Relaxed structures from a DFT study of interstitial H in amorphous In-Ga oxide (In:Ga = 3:1)

They can include metastable forms and reference structures, such as a clean host or a free molecule. Learned potentials proposed many of the starting structures, and made any amorphous part.

A periodic cell (Ga18In54O108), relaxed in r2SCAN:
180
Lattice="13.3577 0 0 0 13.3577 0 0 0 13.3577" pbc="T T T"
O 2.1 0.016 0.011
O 8.728 2.203 0.04
Ga 11.654 10.361 0.049
In 8.259 6.75 0.102
In 13.281 4.697 0.195
In 0.968 8.726 0.158
O 11.677 8.541 0.444
O 0.102 10.582 0.412
O 11.596 5.928 0.502
O 8.243 8.763 0.535
O 2.764 10.068 0.668
O 11.719 3.104 0.8
O 6.354 6.125 0.792
Ga 11.469 13.199 0.873
O 10.627 11.54 0.989
O 3.559 2.462 1.065
In 10.092 4.473 1.055
In 1.328 1.707 1.348
Ga 4.331 9.194 1.268
O 13.173 0.099 1.417
In 1.336 11.924 1.451
O 6.528 3.039 1.58
In 6.48 11.913 1.601
O 1.333 4.518 1.694
O 4.821 13.121 1.716
In 2.675 6.125 1.896
O 1.159 7.654 1.85
In 8.224 1.869 2.008
O 9.377 6.296 2.021
O 10.364 0.595 2.192
In 11.397 7.221 2.237
O 4.145 7.634 2.204
O 5.445 10.237 2.227
Ga 4.85 3.077 2.3
Ga 8.364 9.038 2.292
O 7.726 13.337 2.543
O 2.191 0.303 2.85
O 9.492 3.356 2.766
O 4.361 4.809 2.788
O 8.002 10.758 2.792
In 11.431 2.275 2.851
In 5.838 6.431 2.855
In 9.656 12.068 2.959
O 0.131 2.344 3.112
O 9.856 8.529 3.274
O 0.914 10.829 3.279
O 12.063 5.452 3.365
O 7.13 8.108 3.421
In 1.1 8.738 3.541
In 4.16 0.221 3.639
In 0.544 4.361 3.662
O 11.17 11.003 3.849
O 4.903 2.156 3.925
O 1.919 5.975 3.996
O 12.485 8.134 3.955
In 8.786 6.874 4.245
In 6.285 10.149 4.161
O 7.425 5.308 4.256
Ga 7.287 0.101 4.397
Ga 12.889 11.405 4.367
O 5.779 12.403 4.437
O 7.518 1.94 4.532
O 12.848 13.196 4.518
In 1.233 1.034 4.599
O 10.757 2.283 4.835
O 2.089 3.131 4.78
In 3.454 4.833 4.786
In 8.953 3.514 4.935
O 4.865 6.573 4.927
O 4.347 9.946 4.882
O 8.792 12.586 4.916
In 10.93 9.284 5.035
In 12.329 6.396 5.271
O 1.951 8.623 5.327
Ga 6.043 2.624 5.573
O 10.442 7.26 5.629
O 3.08 13.343 5.565
O 7.539 10.141 5.823
In 11.61 0.767 5.916
O 13.08 4.525 5.855
In 3.878 8.129 5.864
O 12.764 10.333 5.935
O 4.86 3.999 6.053
O 10.054 4.724 6.226
In 6.346 5.659 6.229
In 3.89 11.413 6.177
Ga 8.871 11.487 6.405
O 0.319 1.48 6.469
O 7.838 7.158 6.471
O 7.399 3.766 6.56
O 5.726 1.211 6.711
O 10.053 10.094 6.747
In 1.337 3.326 6.758
O 10.538 12.671 6.928
O 2.434 5.163 7.035
In 0.935 9.299 7.006
O 13.287 7.296 7.083
Ga 7.198 8.838 7.08
O 5.348 8.83 7.237
In 11.619 3.838 7.281
O 2.273 10.861 7.397
In 3.756 0.841 7.471
In 9.587 6.329 7.514
O 11.133 1.873 7.701
O 4.986 12.329 7.657
Ga 1.507 6.516 7.804
O 2.68 7.941 7.788
In 11.609 11.051 7.87
O 7.949 12.158 7.925
Ga 6.707 0.237 8.009
O 2.919 2.622 7.977
O 5.201 6.135 8.008
O 13.239 12.488 8.06
In 4.126 4.361 8.157
O 8.116 1.49 8.268
O 0.024 3.286 8.431
In 9.751 0.329 8.638
In 12.972 1.132 8.689
O 11.404 5.377 8.736
O 10.268 7.855 8.74
Ga 1.474 11.864 8.709
In 7.638 3.471 8.753
O 7.775 9.059 8.781
O 13.043 9.666 8.794
O 5.591 3.263 9.034
In 4.52 8.007 8.98
In 12.264 7.401 9.115
O 2.743 13.186 9.11
O 8.704 5.218 9.207
O 0.811 6.291 9.509
O 10.07 11.496 9.452
Ga 8.361 10.667 9.562
O 5.886 0.35 9.731
In 4.754 11.804 9.668
O 11.434 0.338 9.866
O 4.102 9.864 9.914
In 0.724 3.911 10.209
In 8.86 7.798 10.296
O 6.72 11.155 10.4
O 1.161 11.485 10.517
O 0.506 1.598 10.592
In 10.398 4.799 10.581
O 4.04 7.057 10.742
Ga 13.321 10.003 10.718
In 5.413 2.228 10.782
O 2.523 4.563 10.796
O 7.593 2.794 10.91
O 10.463 2.767 10.957
O 12.394 8.359 10.992
O 8.996 0.057 11.066
Ga 10.834 12.452 11.062
In 2.054 0.171 11.183
O 8.827 9.693 11.156
In 2.057 6.669 11.274
O 12.498 4.315 11.499
O 10.28 6.681 11.515
O 1.634 8.951 11.533
In 7.018 12.888 11.544
O 3.491 1.781 11.588
Ga 9.054 1.839 11.628
O 7.168 7.377 11.64
O 11.821 10.959 11.633
O 3.916 12.191 11.645
In 3.39 10.119 11.863
In 12.264 2.168 12.036
O 5.244 4.149 12.108
In 7.044 9.579 12.261
In 5.191 6.482 12.395
Ga 11.86 7.234 12.409
O 11.305 0.369 12.505
O 6.066 1.095 12.528
In 3.146 3.699 12.642
O 0.415 6.672 12.64
O 8.758 4.84 12.848
O 5.017 8.958 12.863
O 0.967 2.857 12.973
In 7.057 3.592 12.973
O 7.063 11.513 13.087
O 3.205 5.88 13.17
In 4.179 0.543 13.292

A periodic cell (Ga18HIn54O108, charge +1), relaxed in r2SCAN:
181
Lattice="13.3577 0 0 0 13.3577 0 0 0 13.3577" pbc="T T T"
O 2.141 0.063 0.036
In 13.243 4.587 0.103
Ga 11.724 10.375 0.089
In 8.223 6.754 0.241
In 0.994 8.735 0.169
O 11.778 8.537 0.432
O 11.616 5.925 0.488
O 0.167 10.619 0.478
O 8.307 8.769 0.585
O 2.82 9.972 0.646
O 6.319 6.118 0.847
O 11.753 3.13 0.893
Ga 11.485 13.244 0.895
O 10.706 11.553 1.049
O 3.628 2.473 1.086
In 10.13 4.484 1.075
O 13.195 0.237 1.346
In 1.373 1.853 1.319
Ga 4.366 9.138 1.296
In 1.319 12.043 1.499
O 6.557 3.014 1.593
In 6.486 11.881 1.612
O 1.301 4.401 1.676
O 4.837 13.099 1.743
O 1.138 7.605 1.828
In 8.259 1.8 1.903
In 2.653 6.065 1.899
O 9.42 6.276 2.102
O 10.377 0.614 2.232
In 11.443 7.231 2.233
O 4.12 7.599 2.248
O 5.473 10.199 2.248
Ga 4.893 3.085 2.352
Ga 8.383 9.04 2.35
O 7.733 13.322 2.56
O 9.464 3.298 2.75
O 4.345 4.798 2.821
O 8.012 10.762 2.834
O 2.193 0.363 2.853
In 11.443 2.309 2.885
In 5.821 6.425 2.927
In 9.663 12.067 2.977
O 0.141 2.333 3.155
O 9.883 8.534 3.301
O 0.953 10.875 3.291
O 12.097 5.499 3.394
O 7.15 8.101 3.461
In 1.141 8.773 3.478
In 4.158 0.238 3.65
In 0.537 4.353 3.664
O 12.521 8.203 3.924
O 11.185 11.07 3.918
O 4.866 2.174 3.97
O 1.916 5.938 3.987
O 7.356 5.319 4.224
In 6.3 10.14 4.192
In 8.816 6.844 4.293
Ga 7.287 0.103 4.415
Ga 12.93 11.41 4.394
O 5.772 12.41 4.472
In 1.262 1.091 4.645
O 7.44 1.929 4.593
O 12.911 13.207 4.568
In 8.703 3.603 4.762
In 3.444 4.822 4.845
O 10.819 2.365 4.93
O 2.062 3.135 4.867
O 4.36 9.982 4.908
O 4.848 6.564 4.986
In 10.943 9.308 5.039
O 8.811 12.616 4.954
In 12.422 6.485 5.261
O 1.958 8.612 5.277
O 3.079 0.052 5.606
Ga 5.964 2.633 5.65
O 10.508 7.302 5.652
O 13.07 4.533 5.838
O 7.563 10.139 5.848
In 11.562 0.68 5.891
O 9.878 4.834 5.914
In 3.885 8.168 5.857
O 12.782 10.35 5.954
O 4.787 3.989 6.153
In 3.935 11.49 6.169
In 6.257 5.654 6.345
Ga 8.871 11.485 6.435
O 0.268 1.559 6.539
O 7.84 7.112 6.454
O 7.341 3.791 6.577
In 11.372 3.662 6.717
O 5.694 1.205 6.766
In 1.298 3.402 6.835
O 10.069 10.099 6.772
O 13.321 7.344 7.047
In 0.98 9.322 6.968
O 10.536 12.667 7.002
O 2.43 5.183 7.096
Ga 7.248 8.804 7.084
O 5.406 8.757 7.236
In 9.625 6.284 7.44
O 2.306 10.883 7.363
In 3.753 0.907 7.541
O 11.156 1.86 7.705
O 5.046 12.316 7.676
Ga 1.52 6.567 7.811
O 2.715 7.976 7.754
In 11.635 11.028 7.875
Ga 6.704 0.209 8.031
O 7.982 12.15 7.973
O 2.778 2.608 8.138
O 13.259 12.46 8.066
O 5.182 6.08 8.162
O 8.089 1.503 8.29
O 11.472 5.086 8.411
In 3.964 4.403 8.484
In 12.99 1.105 8.595
In 9.73 0.358 8.692
O 0.103 3.419 8.676
In 7.567 3.495 8.747
H 12.754 4.144 8.705
O 10.337 7.726 8.732
Ga 1.512 11.848 8.7
O 7.87 8.999 8.775
O 13.079 9.671 8.798
O 5.515 3.174 9.003
In 4.535 7.992 8.981
O 8.735 5.216 9.127
In 12.326 7.503 9.114
O 2.814 13.132 9.125
O 0.796 6.474 9.492
O 10.114 11.498 9.487
Ga 8.409 10.605 9.58
In 4.784 11.754 9.664
O 5.916 0.288 9.773
O 11.469 0.393 9.943
O 4.105 9.838 9.909
In 10.549 4.724 10.312
In 8.924 7.691 10.311
O 6.759 11.058 10.433
O 0.561 1.344 10.545
In 1.129 3.373 10.548
O 2.749 4.588 10.535
O 1.206 11.46 10.505
O 10.245 2.731 10.709
Ga 0.009 10.002 10.743
In 5.429 2.173 10.784
O 4.022 7.136 10.793
O 7.484 2.877 10.914
O 8.943 0.071 10.989
O 12.388 8.414 11.023
O 8.92 9.614 11.148
Ga 10.817 12.39 11.068
In 2.158 0.007 11.223
In 2.041 6.643 11.219
O 10.474 6.532 11.338
O 12.547 3.969 11.379
O 3.508 1.788 11.57
Ga 8.89 1.855 11.553
In 11.995 1.922 11.568
O 1.629 8.941 11.552
In 7.002 12.815 11.559
O 7.24 7.353 11.69
O 11.891 10.989 11.676
O 3.97 12.123 11.677
In 3.457 10.024 11.88
O 5.296 4.231 12.098
In 7.139 9.547 12.272
In 5.206 6.569 12.423
Ga 11.912 7.196 12.38
O 11.172 0.309 12.519
O 6.095 1.053 12.547
O 0.408 6.54 12.555
In 3.321 3.779 12.681
O 1.287 3.041 12.79
O 8.761 4.897 12.931
O 5.107 8.898 12.898
In 7.066 3.688 13.013
O 7.157 11.478 13.122
O 3.202 5.893 13.163
In 4.212 0.583 13.34
O 8.745 2.241 13.329

A periodic cell (Ga18HIn54O108, charge +1), relaxed in HSE06:
181
Lattice="13.3577 0 0 0 13.3577 0 0 0 13.3577" pbc="T T T"
In 4.239 0.669 0.024
In 1.05 8.695 0.037
Ga 11.645 10.305 0.066
In 13.234 4.56 0.153
O 0.13 10.529 0.21
In 8.191 6.764 0.363
O 11.608 5.908 0.539
O 11.6 8.501 0.476
O 8.27 8.767 0.663
O 2.823 10.133 0.673
O 6.293 6.12 0.896
Ga 11.535 13.189 0.886
O 11.725 3.153 0.954
O 10.712 11.527 1.046
O 3.644 2.482 1.114
In 10.123 4.491 1.124
O 13.279 0.037 1.282
In 1.353 1.663 1.299
Ga 4.339 9.22 1.32
In 1.405 11.826 1.323
O 6.563 3.03 1.605
In 6.514 11.887 1.589
O 1.298 4.54 1.679
O 4.895 13.128 1.723
O 1.162 7.69 1.771
In 8.268 1.82 1.855
In 2.635 6.14 1.896
O 10.457 0.59 2.217
O 9.417 6.263 2.178
In 11.42 7.219 2.271
O 4.087 7.674 2.264
O 5.47 10.248 2.28
Ga 4.901 3.122 2.37
Ga 8.347 9.066 2.424
O 7.771 13.353 2.5
O 2.242 0.363 2.835
O 9.442 3.277 2.784
O 4.335 4.831 2.833
O 8.01 10.802 2.837
In 11.443 2.303 2.898
In 5.771 6.496 2.941
In 9.694 12.072 2.951
O 0.162 2.311 3.084
O 0.913 10.816 3.17
O 12.112 5.496 3.421
O 9.849 8.532 3.353
O 7.121 8.126 3.509
In 1.141 8.741 3.472
In 4.186 0.24 3.626
In 0.544 4.348 3.623
O 12.527 8.187 3.919
O 11.199 11.042 3.869
O 4.884 2.175 3.969
O 1.873 5.994 4.001
O 7.337 5.356 4.234
In 6.268 10.248 4.23
In 8.819 6.863 4.329
Ga 12.94 11.389 4.309
Ga 7.329 0.13 4.356
O 5.816 12.462 4.41
In 1.294 1.099 4.593
O 12.982 13.172 4.556
O 7.44 1.934 4.67
O 2.038 3.174 4.835
In 8.637 3.641 4.755
In 3.406 4.866 4.808
O 10.894 2.322 4.925
O 8.842 12.627 4.866
O 4.817 6.589 4.973
In 10.95 9.312 5.034
O 4.353 10.016 4.957
In 12.48 6.48 5.265
O 1.973 8.721 5.27
O 3.05 0.03 5.559
Ga 5.936 2.629 5.658
O 10.572 7.294 5.66
O 13.067 4.516 5.841
In 11.681 0.661 5.888
O 9.838 4.825 5.906
In 3.88 8.187 5.869
O 7.505 10.208 5.891
O 12.757 10.353 5.912
O 4.778 4.026 6.078
In 3.695 11.45 6.171
In 6.312 5.707 6.254
O 7.925 7.134 6.428
Ga 8.826 11.567 6.387
O 0.337 1.514 6.538
In 11.347 3.635 6.645
O 7.3 3.831 6.608
O 10.002 10.141 6.711
O 5.629 1.262 6.836
In 1.29 3.39 6.82
In 0.891 9.285 6.945
O 10.539 12.693 6.933
O 2.401 5.18 7.113
O 13.344 7.347 7.064
Ga 7.283 8.806 7.07
O 5.454 8.658 7.214
In 9.738 6.316 7.434
O 2.159 10.827 7.432
In 3.675 0.82 7.545
O 11.22 1.845 7.669
O 2.759 7.935 7.744
O 4.773 12.301 7.664
In 11.54 11.04 7.82
O 7.976 12.494 7.774
Ga 1.52 6.57 7.859
O 2.85 2.62 8.025
Ga 6.773 0.507 8.078
O 5.303 6.007 8.089
O 13.132 12.443 8.103
In 4.09 4.327 8.189
O 8.155 1.735 8.436
O 11.407 4.965 8.352
In 9.726 0.428 8.564
In 13.008 1.091 8.623
O 0.151 3.37 8.702
H 12.775 4.046 8.683
Ga 1.381 11.835 8.732
In 7.545 3.699 8.821
O 10.413 7.725 8.775
O 7.92 8.915 8.769
O 12.903 9.717 8.832
In 4.599 7.862 8.957
O 5.547 3.222 9.064
O 2.477 13.278 9.064
O 8.748 5.404 9.225
In 12.357 7.604 9.314
O 0.787 6.523 9.533
O 10.014 11.505 9.454
In 4.984 11.605 9.557
O 5.913 0.296 9.74
Ga 8.534 10.403 9.69
O 11.373 0.423 9.92
O 4.364 9.698 9.908
In 10.672 4.708 10.3
In 8.881 7.474 10.298
O 6.911 11.053 10.377
O 1.128 11.403 10.54
O 0.495 1.31 10.605
In 1.088 3.306 10.632
O 10.228 2.773 10.738
O 4.148 6.886 10.7
Ga 13.058 10.25 10.728
In 5.416 2.216 10.824
O 2.628 4.528 10.783
O 7.455 2.981 10.964
O 8.896 0.114 11.059
Ga 10.636 12.504 11.07
O 10.703 6.551 11.222
O 12.619 8.538 11.231
O 8.945 9.389 11.2
In 2.225 13.344 11.186
In 2.118 6.573 11.254
O 12.542 3.928 11.424
O 3.998 12.04 11.442
Ga 8.841 1.917 11.537
In 6.973 12.793 11.53
O 3.508 1.762 11.593
In 11.951 1.905 11.57
O 2.053 8.661 11.652
O 11.618 11.042 11.667
O 7.239 7.287 11.765
In 3.589 9.994 11.825
O 5.264 4.173 12.184
In 7.163 9.47 12.321
In 5.209 6.521 12.432
O 11.154 0.336 12.548
O 6.097 1.022 12.514
Ga 11.952 7.182 12.469
O 0.4 6.496 12.573
In 3.261 3.787 12.765
O 1.235 2.933 12.927
O 5.117 8.903 12.946
In 7.073 3.759 13.048
O 8.774 4.964 12.99
O 7.087 11.43 13.077
O 3.247 5.904 13.214
O 8.739 2.311 13.319
O 2.238 13.312 13.34

A periodic cell (Ga18HIn54O108, charge +1), relaxed in r2SCAN:
181
Lattice="13.3577 0 0 0 13.3577 0 0 0 13.3577" pbc="T T T"
In 4.291 0.691 0.049
In 8.333 6.811 0.017
O 2.279 0 0.085
O 8.834 2.326 0.129
Ga 11.742 10.486 0.071
In 13.188 4.496 0.193
In 0.991 8.974 0.289
O 0.184 10.861 0.321
O 11.952 8.632 0.422
O 11.629 5.968 0.524
O 8.331 8.823 0.461
O 6.425 6.157 0.736
O 2.823 10.164 0.737
Ga 11.325 0.041 0.828
O 13.109 0.491 0.832
O 10.682 11.657 0.978
O 3.615 2.5 1.109
O 11.702 3.199 1.066
In 10.056 4.46 1.089
Ga 4.375 9.207 1.251
In 1.473 1.794 1.488
In 1.594 11.915 1.474
O 6.552 3.097 1.567
In 6.549 11.947 1.572
O 1.263 4.48 1.727
O 1.066 7.564 1.729
In 2.656 6.066 1.835
O 4.862 13.105 1.762
O 9.374 6.291 1.956
In 8.228 1.965 2.12
O 4.104 7.631 2.14
In 11.468 7.181 2.243
Ga 8.404 9.1 2.218
O 5.53 10.239 2.165
O 10.407 0.665 2.302
Ga 4.89 3.14 2.323
O 7.766 0.028 2.526
O 4.329 4.841 2.794
In 5.816 6.467 2.805
O 8.067 10.806 2.763
O 2.196 0.254 2.872
O 9.471 3.441 2.92
In 11.459 2.378 2.969
In 9.716 12.11 2.98
O 0.189 2.282 3.21
O 9.905 8.525 3.162
O 0.91 10.693 3.164
O 7.151 8.165 3.323
O 12.024 5.339 3.458
In 1.107 8.519 3.529
In 4.217 0.222 3.667
In 0.553 4.351 3.716
O 11.224 10.977 3.786
O 4.946 2.166 3.916
O 1.883 6.036 3.962
O 12.476 8.018 3.984
In 8.749 6.866 4.066
In 6.319 10.172 4.11
O 7.29 5.413 4.173
Ga 12.956 11.346 4.3
Ga 7.322 0.104 4.385
O 5.828 12.401 4.431
O 7.57 1.942 4.538
O 12.953 13.139 4.53
In 1.307 1.021 4.678
In 3.422 4.884 4.815
O 4.378 9.959 4.816
O 10.819 2.253 4.923
O 2.076 3.178 4.851
O 4.804 6.611 4.89
O 8.827 12.598 4.906
In 10.935 9.258 4.961
In 9.085 3.436 5.111
O 1.972 8.7 5.284
In 12.178 6.262 5.358
Ga 6.075 2.634 5.542
O 10.314 7.238 5.537
O 3.124 13.33 5.554
In 3.884 8.175 5.837
O 7.535 10.174 5.79
O 12.765 10.314 5.887
In 11.762 0.766 5.965
O 4.899 4.011 6.014
O 13.066 4.504 6.088
In 6.311 5.683 6.142
In 3.897 11.372 6.158
O 10.198 4.736 6.437
O 7.735 7.215 6.436
Ga 8.883 11.477 6.366
O 7.472 3.814 6.513
O 0.426 1.404 6.573
O 5.767 1.22 6.686
O 10.067 10.083 6.673
In 1.339 3.296 6.887
O 10.578 12.696 6.885
O 2.464 5.14 7.005
O 13.246 7.276 7.041
In 0.91 9.28 6.959
Ga 7.152 8.901 7.054
O 5.32 8.897 7.243
O 2.259 10.83 7.349
In 9.41 6.417 7.41
In 3.818 0.789 7.479
In 11.678 3.877 7.644
O 5.062 12.289 7.585
O 11.232 1.868 7.732
Ga 1.516 6.514 7.702
O 2.682 7.938 7.705
In 11.614 11.063 7.77
O 3.013 2.576 7.944
O 5.196 6.127 7.934
O 7.977 12.143 7.905
Ga 6.739 0.23 7.976
In 4.162 4.335 8.13
O 8.152 1.49 8.175
O 13.258 12.419 8.188
In 9.819 0.394 8.582
O 0.125 3.2 8.665
In 7.689 3.436 8.741
O 10.317 7.695 8.73
O 7.883 9.128 8.698
O 12.919 9.629 8.732
Ga 1.52 11.768 8.744
In 13.061 1.08 8.823
In 4.511 7.924 8.935
O 5.655 3.285 9.022
O 8.66 5.254 9.113
In 12.321 7.433 9.141
O 2.87 13.013 9.097
O 11.665 5.248 9.353
O 0.881 6.448 9.43
O 10.111 11.542 9.378
Ga 8.358 10.781 9.473
In 4.78 11.695 9.568
O 5.885 0.343 9.681
O 11.402 0.432 9.93
O 4.116 9.761 9.861
In 0.218 4.497 10.307
In 8.918 7.987 10.266
O 6.703 11.14 10.346
O 1.296 11.131 10.505
O 10.209 2.897 10.633
Ga 13.096 10.125 10.607
O 0.655 0.912 10.691
O 4.136 6.892 10.675
In 5.493 2.224 10.759
O 2.266 4.506 10.762
In 9.961 4.981 10.759
O 7.658 2.737 10.949
O 8.925 0.043 11.006
H 11.167 2.968 10.963
O 12.498 8.42 11.032
Ga 10.699 12.494 11.019
O 8.856 9.859 11.106
In 2.357 13.312 11.232
In 2.15 6.579 11.328
In 6.952 12.882 11.496
O 3.612 1.726 11.59
O 10.223 6.884 11.637
O 7.242 7.447 11.571
O 11.766 11.078 11.628
O 4.039 12.044 11.604
O 12.344 3.522 11.688
Ga 9.225 1.748 11.755
In 3.431 9.997 11.806
O 1.89 8.593 11.863
O 5.268 4.131 12.075
O 0.141 6.077 12.094
In 7.067 9.615 12.221
In 12.905 1.569 12.282
In 5.238 6.459 12.373
Ga 11.939 7.229 12.411
O 10.954 0.607 12.468
In 3.122 3.66 12.494
O 6.156 1.117 12.567
O 8.821 4.867 12.724
O 5.054 8.929 12.85
In 7.09 3.554 12.933
O 1.17 2.802 13.052
O 3.223 5.799 13.149
O 7.085 11.535 13.051

A periodic cell (Ga18HIn54O108, charge +1), relaxed in HSE06:
181
Lattice="13.3577 0 0 0 13.3577 0 0 0 13.3577" pbc="T T T"
In 8.308 6.812 0.031
In 4.3 0.725 0.073
O 8.816 2.314 0.133
Ga 11.758 10.48 0.051
O 2.313 13.343 0.089
In 13.177 4.489 0.185
In 1.007 8.987 0.279
O 0.194 10.859 0.323
O 11.974 8.632 0.4
O 11.627 5.98 0.539
O 8.329 8.813 0.475
O 6.406 6.19 0.737
O 2.832 10.171 0.738
Ga 11.345 0.017 0.817
O 13.124 0.477 0.825
O 10.702 11.64 0.97
O 3.616 2.509 1.124
O 11.685 3.231 1.09
In 10.05 4.48 1.119
Ga 4.387 9.229 1.248
In 1.479 1.74 1.482
In 1.621 11.896 1.461
O 6.544 3.098 1.554
In 6.557 11.956 1.57
O 1.251 4.561 1.685
O 1.116 7.628 1.749
In 2.662 6.104 1.839
O 4.894 13.137 1.766
O 9.377 6.295 1.979
In 8.213 1.981 2.112
O 4.125 7.647 2.13
Ga 8.402 9.11 2.229
O 5.515 10.274 2.186
O 10.447 0.637 2.296
Ga 4.892 3.16 2.329
In 11.461 7.174 2.253
O 7.79 0.041 2.503
O 8.071 10.822 2.746
O 4.329 4.855 2.799
In 5.806 6.491 2.811
O 2.212 0.249 2.879
O 9.464 3.423 2.934
In 11.464 2.354 2.956
In 9.733 12.102 2.967
O 0.202 2.292 3.175
O 9.901 8.526 3.168
O 0.911 10.721 3.165
O 7.149 8.192 3.328
O 12.056 5.346 3.478
In 1.086 8.579 3.533
In 4.232 0.231 3.666
In 0.573 4.361 3.652
O 11.231 10.973 3.777
O 4.957 2.167 3.91
O 1.887 6.02 3.954
O 12.473 8.02 3.973
In 8.738 6.879 4.07
In 6.307 10.196 4.118
O 7.249 5.474 4.155
Ga 12.951 11.366 4.296
Ga 7.348 0.096 4.354
O 5.845 12.418 4.407
O 12.968 13.152 4.539
O 7.576 1.924 4.552
In 1.31 1.043 4.665
O 2.045 3.2 4.845
In 3.411 4.89 4.812
O 10.835 2.227 4.905
O 4.774 6.62 4.906
In 10.941 9.253 4.948
O 4.386 9.98 4.865
O 8.832 12.571 4.884
In 9.108 3.382 5.137
O 1.965 8.7 5.282
In 12.197 6.263 5.36
Ga 6.077 2.624 5.54
O 10.322 7.213 5.525
O 3.128 13.34 5.545
In 3.876 8.188 5.844
O 7.521 10.156 5.789
O 12.767 10.316 5.869
In 11.791 0.777 5.974
O 4.9 4.013 5.983
In 6.298 5.692 6.124
O 13.046 4.543 6.173
In 3.834 11.388 6.166
Ga 8.86 11.463 6.347
O 7.741 7.195 6.449
O 7.461 3.807 6.485
O 10.174 4.695 6.461
O 0.434 1.419 6.552
O 10.076 10.099 6.639
O 5.755 1.232 6.712
In 1.321 3.305 6.886
O 10.587 12.712 6.866
O 2.459 5.131 7.013
O 13.252 7.288 7.047
In 0.891 9.275 6.951
Ga 7.155 8.882 7.06
O 5.334 8.831 7.252
O 2.215 10.831 7.347
In 9.404 6.386 7.402
In 3.809 0.781 7.482
O 5.025 12.281 7.58
O 11.237 1.877 7.726
In 11.674 3.881 7.677
Ga 1.514 6.508 7.702
O 2.683 7.926 7.699
In 11.604 11.08 7.742
O 3.013 2.573 7.902
O 5.204 6.088 7.937
O 7.969 12.155 7.876
Ga 6.736 0.239 7.983
In 4.18 4.302 8.075
O 8.156 1.489 8.195
O 13.237 12.441 8.185
In 9.824 0.39 8.548
O 0.13 3.177 8.684
In 7.662 3.427 8.726
O 10.305 7.631 8.743
O 7.918 9.139 8.684
O 12.867 9.63 8.702
Ga 1.492 11.778 8.747
In 13.045 1.083 8.848
In 4.502 7.881 8.931
O 5.644 3.284 9.042
O 8.654 5.21 9.095
In 12.316 7.416 9.136
O 2.85 13.014 9.085
O 11.664 5.231 9.375
O 0.875 6.431 9.426
O 10.096 11.565 9.364
Ga 8.355 10.791 9.465
In 4.784 11.672 9.553
O 5.878 0.341 9.677
O 4.152 9.73 9.845
O 11.37 0.451 9.919
In 0.213 4.492 10.309
In 8.931 8.011 10.274
O 6.71 11.161 10.325
O 1.266 11.088 10.469
Ga 13.056 10.12 10.569
O 0.652 0.846 10.702
O 10.237 2.949 10.741
In 9.92 5 10.748
O 4.133 6.889 10.692
In 5.495 2.217 10.766
O 2.233 4.501 10.82
O 7.657 2.739 10.954
O 12.5 8.408 11.009
Ga 10.693 12.51 11.015
O 8.924 0.045 11.051
H 11.195 3.036 11.094
O 8.844 9.871 11.103
In 2.392 13.32 11.224
In 2.145 6.561 11.344
In 6.956 12.875 11.491
O 3.617 1.732 11.604
O 10.223 6.876 11.628
O 7.265 7.456 11.573
O 11.751 11.074 11.61
O 4.008 12.002 11.553
O 12.402 3.483 11.705
Ga 9.223 1.756 11.762
In 3.455 9.96 11.776
O 1.924 8.564 11.888
O 5.271 4.121 12.096
O 0.123 6.071 12.092
In 7.081 9.61 12.237
In 12.941 1.542 12.288
In 5.226 6.429 12.377
Ga 11.939 7.225 12.407
O 10.991 0.592 12.465
O 6.141 1.096 12.547
In 3.114 3.66 12.522
O 8.81 4.878 12.765
In 7.099 3.55 12.928
O 5.069 8.959 12.853
O 7.045 11.529 13.044
O 1.18 2.782 13.091
O 3.235 5.797 13.16
